Relaxed structures: C2221 Y3TaO7(110) on Fm-3m ZrO2(111)

1 cell of Y3TaO7(110) on 4 of ZrO2(111), with [1-10] along [1-21]; the film is strained by −3.1% and −3.2% in the plane and +2.8% along its normal. The learned potential PET-MAD placed the film on the substrate, for up to three pairs of terminations. DFT then relaxed up to 6 Å on each side of the interface, with the rest of the substrate held and the rest of the film rigid, and the same atoms of each slab alone.

The interface (98 O, 6 Ta, 18 Y and 28 Zr atoms), relaxed in r2SCAN+rVV10:
150
Lattice="0 6.2226 0 -7.1852 0 0 0 0 51.84" pbc="T T F"
O -7.182 2.074 6.639
O -3.59 2.074 6.639
O -5.386 5.186 6.639
O -1.793 5.186 6.639
Zr -5.391 3.103 7.433
Zr -1.798 3.103 7.433
Zr -3.594 6.214 7.433
Zr -0.002 6.214 7.433
O -5.387 1.035 8.173
O -1.794 1.035 8.173
O -7.183 4.146 8.173
O -3.591 4.146 8.173
O -5.388 3.109 9.581
O -1.796 3.109 9.581
O -7.184 6.221 9.581
O -3.592 6.221 9.581
Zr -5.393 1.035 10.326
Zr -1.801 1.035 10.326
Zr -3.597 4.146 10.326
Zr -0.004 4.146 10.326
O -7.184 2.072 11.055
O -3.592 2.072 11.055
O -5.388 5.184 11.055
O -1.796 5.184 11.055
O -5.389 1.037 12.525
O -1.796 1.037 12.525
O -3.593 4.148 12.525
O 0 4.148 12.525
Zr -3.593 2.074 13.258
Zr 0 2.074 13.258
Zr -5.389 5.186 13.258
Zr -1.796 5.186 13.258
O -3.593 0 13.992
O 0 0 13.992
O -5.389 3.111 13.992
O -1.796 3.111 13.992
O -3.593 2.074 15.459
O 0 2.074 15.459
O -5.389 5.186 15.459
O -1.796 5.186 15.459
Zr -3.593 0 16.192
Zr 0 0 16.192
Zr -5.389 3.111 16.192
Zr -1.796 3.111 16.192
O -5.389 1.037 16.925
O -1.796 1.037 16.925
O -3.593 4.148 16.925
O 0 4.148 16.925
O -3.593 0 18.392
O 0 0 18.392
O -5.389 3.111 18.392
O -1.796 3.111 18.392
Zr -5.389 1.037 19.125
Zr -1.796 1.037 19.125
Zr -3.593 4.148 19.125
Zr 0 4.148 19.125
O -3.593 2.074 19.859
O 0 2.074 19.859
O -5.389 5.186 19.859
O -1.796 5.186 19.859
O -5.331 0.982 21.298
O -1.854 0.982 21.296
O -3.595 4.171 21.328
O 0 4.242 21.357
Zr -3.596 2.071 21.997
Zr -0.001 2.127 22.027
Zr -5.395 5.191 22.089
Zr -1.784 5.198 22.094
O -5.393 3.068 22.688
O -1.801 3.061 22.684
O 0 0.207 22.796
O -3.587 6.117 22.932
O -3.604 2.105 24.181
O -5.702 5.044 24.317
O -1.448 5.021 24.306
O -0.003 2.315 24.389
Zr -5.287 3.077 24.945
Zr -1.91 3.082 24.924
Zr -0.001 0.22 24.989
Zr -3.629 0.021 25.099
O -3.595 4.208 25.526
O -5.346 1.028 25.601
O -1.858 1.02 25.581
O -5.58 3.235 26.978
O -1.609 3.247 26.959
O -0.005 6.085 27.087
O -3.597 0.016 27.166
Y -3.614 4.123 27.841
Y -1.771 1.099 27.953
Y -5.398 1.042 28.123
Y -7.183 4.181 28.254
O -3.539 2.134 28.906
O -0.035 2.125 28.952
O -5.189 5.07 29.122
O -2.06 5.054 29.202
O -5.555 0.879 30.639
O -7.18 4.585 30.669
O -1.438 0.818 30.899
Y -3.518 1.853 31.135
Ta -1.795 5.199 31.144
Y -7.087 2.332 31.196
Ta -5.404 5.229 31.152
O -5.032 3.386 31.438
O -3.585 5.787 31.602
O -1.963 3.323 31.685
O -5.698 5.44 33.078
O -1.598 5.371 33.174
O -7.143 2.043 33.424
O -3.612 1.997 33.365
Y -3.629 6.162 34.042
Y -1.796 3.201 34.077
Y -0.044 0.066 34.502
Y -5.388 3.014 34.471
O -3.559 4.181 35.118
O -0.034 4.225 35.177
O -5.18 0.846 35.372
O -2.093 0.824 35.454
O -7.183 0.418 36.919
O -5.56 2.901 36.854
O -1.461 2.852 37.107
Ta -5.4 1.022 37.406
Ta -1.802 1.014 37.379
Y -3.508 3.896 37.37
Y -7.106 4.361 37.414
O -5.043 5.407 37.696
O -3.59 1.614 37.855
O -1.958 5.359 37.927
O -5.698 1.254 39.318
O -1.598 1.186 39.414
O -3.612 4.034 39.605
O -7.135 4.092 39.666
Y -3.671 1.983 40.301
Y -1.792 5.247 40.274
Y -0.004 2.09 40.758
Y -5.37 5.004 40.775
O -3.477 0.022 41.471
O -0.116 0.004 41.523
O -5.198 2.871 41.591
O -2.084 3.05 41.619
O -5.464 5.009 43.001
O -0.025 2.399 43.07
Ta -1.86 3.039 43.472
Y -7.07 0.142 43.709
Y -3.539 5.973 43.675
Ta -5.478 3.129 43.821
O -1.436 4.836 43.849
O -3.597 3.616 44.121
O -5.117 1.24 44.232
O -2.016 1.292 44.229
O -6.305 3.844 45.214

The strained slab of C2221 Y3TaO7(110) alone (42 O, 6 Ta and 18 Y atoms), relaxed in r2SCAN+rVV10:
66
Lattice="0 6.2226 0 -7.1852 0 0 0 0 32" pbc="T T F"
O -1.736 3.238 6.922
O -3.578 0.065 7.046
O -0.014 0.005 7.252
Y -3.519 4.213 7.649
Y -1.788 1.239 7.778
Y -0.258 4.307 8.146
Y -5.371 0.82 8.186
O -3.651 2.223 8.787
O -7.004 2.306 8.76
O -5.196 4.919 9.001
O -2.172 4.906 9.171
O -5.577 0.822 10.509
O -1.472 0.827 10.573
O -0.006 4.635 10.576
Y -3.533 1.876 10.977
Y -7.101 2.326 11.007
Ta -5.38 5.169 11.034
Ta -1.792 5.217 11.061
O -5.084 3.34 11.412
O -3.587 5.812 11.499
O -1.96 3.319 11.56
O -5.699 5.45 12.945
O -1.598 5.381 13.041
O -3.612 2.007 13.232
O -7.143 2.053 13.291
Y -1.796 3.211 13.944
Y -3.629 6.172 13.909
Y -5.388 3.024 14.338
Y -0.045 0.075 14.369
O -3.559 4.191 14.986
O -0.034 4.235 15.044
O -5.18 0.856 15.24
O -2.093 0.834 15.322
O -5.561 2.911 16.721
O -7.183 0.428 16.787
O -1.461 2.862 16.975
Ta -1.802 1.024 17.246
Y -3.508 3.906 17.237
Ta -5.4 1.032 17.274
Y -7.106 4.371 17.281
O -5.044 5.417 17.564
O -3.59 1.624 17.723
O -1.958 5.369 17.794
O -5.699 1.264 19.185
O -1.598 1.196 19.282
O -3.612 4.043 19.473
O -7.135 4.102 19.534
Y -1.792 5.256 20.141
Y -3.671 1.993 20.169
Y -0.004 2.1 20.626
Y -5.37 5.014 20.642
O -3.478 0.032 21.338
O -0.116 0.014 21.39
O -5.199 2.881 21.458
O -2.084 3.06 21.486
O -0.025 2.409 22.937
O -5.464 5.019 22.868
Ta -1.861 3.049 23.339
Y -3.539 5.983 23.543
Y -7.07 0.152 23.576
Ta -5.478 3.139 23.688
O -1.436 4.846 23.716
O -3.597 3.626 23.989
O -5.117 1.25 24.099
O -2.016 1.302 24.096
O -6.305 3.853 25.081

The interface (98 O, 6 Ta, 18 Y and 28 Zr atoms), relaxed in r2SCAN+rVV10:
150
Lattice="0 6.2226 0 -7.1852 0 0 0 0 51.2" pbc="T T F"
O -7.182 2.074 6.66
O -3.59 2.074 6.66
O -5.386 5.186 6.66
O -1.793 5.186 6.66
Zr -5.391 3.103 7.455
Zr -1.798 3.103 7.455
Zr -3.594 6.214 7.455
Zr -0.002 6.214 7.455
O -5.387 1.035 8.194
O -1.794 1.035 8.194
O -7.183 4.146 8.194
O -3.591 4.146 8.194
O -5.388 3.109 9.602
O -1.796 3.109 9.602
O -7.184 6.221 9.602
O -3.592 6.221 9.602
Zr -5.393 1.035 10.348
Zr -1.801 1.035 10.348
Zr -3.597 4.146 10.348
Zr -0.004 4.146 10.348
O -7.184 2.072 11.077
O -3.592 2.072 11.077
O -5.388 5.184 11.077
O -1.796 5.184 11.077
O -5.389 1.037 12.547
O -1.796 1.037 12.547
O -3.593 4.148 12.547
O 0 4.148 12.547
Zr -3.593 2.074 13.28
Zr 0 2.074 13.28
Zr -5.389 5.186 13.28
Zr -1.796 5.186 13.28
O -3.593 0 14.013
O 0 0 14.013
O -5.389 3.111 14.013
O -1.796 3.111 14.013
O -3.593 2.074 15.48
O 0 2.074 15.48
O -5.389 5.186 15.48
O -1.796 5.186 15.48
Zr -3.593 0 16.213
Zr 0 0 16.213
Zr -5.389 3.111 16.213
Zr -1.796 3.111 16.213
O -5.389 1.037 16.947
O -1.796 1.037 16.947
O -3.593 4.148 16.947
O 0 4.148 16.947
O -3.593 0 18.413
O 0 0 18.413
O -5.389 3.111 18.413
O -1.796 3.111 18.413
Zr -5.389 1.037 19.146
Zr -1.796 1.037 19.146
Zr -3.593 4.148 19.146
Zr 0 4.148 19.146
O -3.593 2.074 19.88
O 0 2.074 19.88
O -5.389 5.186 19.88
O -1.796 5.186 19.88
O -3.573 4.093 21.307
O -0.019 4.092 21.302
O -5.384 1.106 21.386
O -1.8 1.11 21.402
Zr -7.175 2.096 22.075
Zr -3.605 2.099 22.07
Zr -5.391 5.2 22.093
Zr -1.794 5.217 22.08
O -5.396 3.227 22.847
O -7.173 6.129 22.759
O -3.603 6.122 22.779
O -1.789 3.236 22.91
O -7.142 1.966 24.189
O -3.636 1.983 24.176
O -5.394 5.28 24.407
O -1.789 5.389 24.398
Zr -5.393 3.096 24.988
Zr -1.797 3.193 24.981
Zr -7.174 0.043 25.081
Zr -3.59 0.06 25.071
O -3.566 4.019 25.72
O -0.03 4.008 25.718
O -5.373 1.138 25.823
O -1.816 1.35 25.838
O -5.389 3.37 27.168
O -0.151 6.065 27.244
O -3.426 6.052 27.272
O -1.8 3.779 27.567
Ta -7.076 4.183 27.999
Ta -3.724 4.193 27.969
Y -5.396 1.087 28.066
Y -1.778 1.28 28.069
O -7.13 2.33 28.649
O -3.637 2.31 28.62
O -5.388 5.144 28.665
O -0.292 4.597 29.849
O -3.348 4.508 29.884
O -1.802 1.083 30.307
O -5.381 1.166 30.279
Y -5.42 5.299 30.905
Y -3.572 2.282 30.977
Y -7.181 2.134 31.237
Y -1.812 5.378 31.325
O -5.342 3.327 31.96
O -1.819 3.333 31.999
O -6.971 6.19 32.201
O -3.884 6.168 32.283
O -0.166 2.022 33.682
O -1.789 5.762 33.748
O -3.252 1.973 33.936
Ta -3.593 0.135 34.207
Ta -0.006 0.143 34.235
Y -5.299 3.017 34.198
Y -1.712 3.482 34.242
O -6.835 4.528 34.525
O -5.381 0.735 34.684
O -3.749 4.48 34.755
O -0.304 0.375 36.147
O -3.389 0.306 36.243
O -5.403 3.155 36.434
O -1.749 3.2 36.493
Y -5.42 1.097 37.111
Y -3.587 4.359 37.145
Y -7.179 4.171 37.54
Y -1.836 1.223 37.57
O -5.35 5.339 38.187
O -1.825 5.383 38.246
O -6.971 2.004 38.441
O -3.884 1.982 38.523
O -0.168 4.07 39.911
O -1.786 1.578 39.967
O -3.294 4.068 40.077
Ta -7.177 2.177 40.426
Ta -3.575 2.236 40.446
Y -5.308 5.079 40.475
Y -1.736 5.518 40.505
O -6.871 0.342 40.912
O -5.391 2.766 40.898
O -3.783 0.362 40.961
O -0.366 2.496 42.308
O -3.393 2.487 42.475
O -5.203 5.105 42.721
O -1.857 5.183 42.699
Y -3.571 0.361 43.293
Y -5.636 3.101 43.335
Y -7.176 6.167 43.704
Y -1.714 3.187 43.829
O -5.399 1.179 44.235
O -1.777 1.119 44.439
O -7.118 4.168 44.556

The strained slab of C2221 Y3TaO7(110) alone (42 O, 6 Ta and 18 Y atoms), relaxed in r2SCAN+rVV10:
66
Lattice="0 6.2226 0 -7.1852 0 0 0 0 30.72" pbc="T T F"
O -5.367 3.561 6.593
O -3.408 6.007 6.9
O -0.213 5.985 6.914
O -1.814 3.729 7.059
Y -5.4 1.037 7.574
Y -1.793 1.293 7.554
Ta -7.055 4.222 7.619
Ta -3.722 4.24 7.581
O -7.108 2.291 8.066
O -3.677 2.29 8.133
O -5.399 5.154 8.323
O -0.247 4.409 9.514
O -3.354 4.452 9.488
O -1.788 1.054 9.758
O -5.407 1.159 9.762
Y -3.583 2.266 10.476
Y -5.418 5.294 10.506
Y -0.001 2.175 10.725
Y -1.801 5.371 10.879
O -5.33 3.292 11.504
O -1.843 3.319 11.545
O -6.971 6.2 11.748
O -3.884 6.179 11.83
O -0.166 2.032 13.229
O -1.788 5.772 13.294
O -3.252 1.983 13.482
Y -5.299 3.028 13.745
Ta -3.593 0.145 13.754
Ta -0.006 0.154 13.782
Y -1.712 3.493 13.789
O -6.835 4.538 14.072
O -5.381 0.745 14.23
O -3.749 4.49 14.302
O -0.304 0.386 15.693
O -3.389 0.317 15.79
O -5.403 3.165 15.981
O -1.749 3.211 16.04
Y -5.42 1.107 16.657
Y -3.587 4.369 16.692
Y -1.836 1.234 17.117
Y -7.179 4.182 17.087
O -5.35 5.35 17.734
O -1.825 5.393 17.793
O -6.971 2.015 17.988
O -3.884 1.993 18.07
O -1.786 1.589 19.514
O -0.168 4.08 19.458
O -3.294 4.078 19.623
Ta -7.177 2.187 19.973
Ta -3.575 2.247 19.993
Y -5.307 5.089 20.022
Y -1.736 5.529 20.052
O -5.391 2.776 20.445
O -6.871 0.353 20.459
O -3.783 0.372 20.508
O -0.366 2.506 21.855
O -3.393 2.497 22.022
O -1.857 5.194 22.246
O -5.203 5.115 22.268
Y -3.571 0.372 22.84
Y -5.636 3.112 22.882
Y -7.176 6.178 23.251
Y -1.714 3.197 23.376
O -5.399 1.19 23.782
O -1.777 1.129 23.986
O -7.118 4.178 24.103
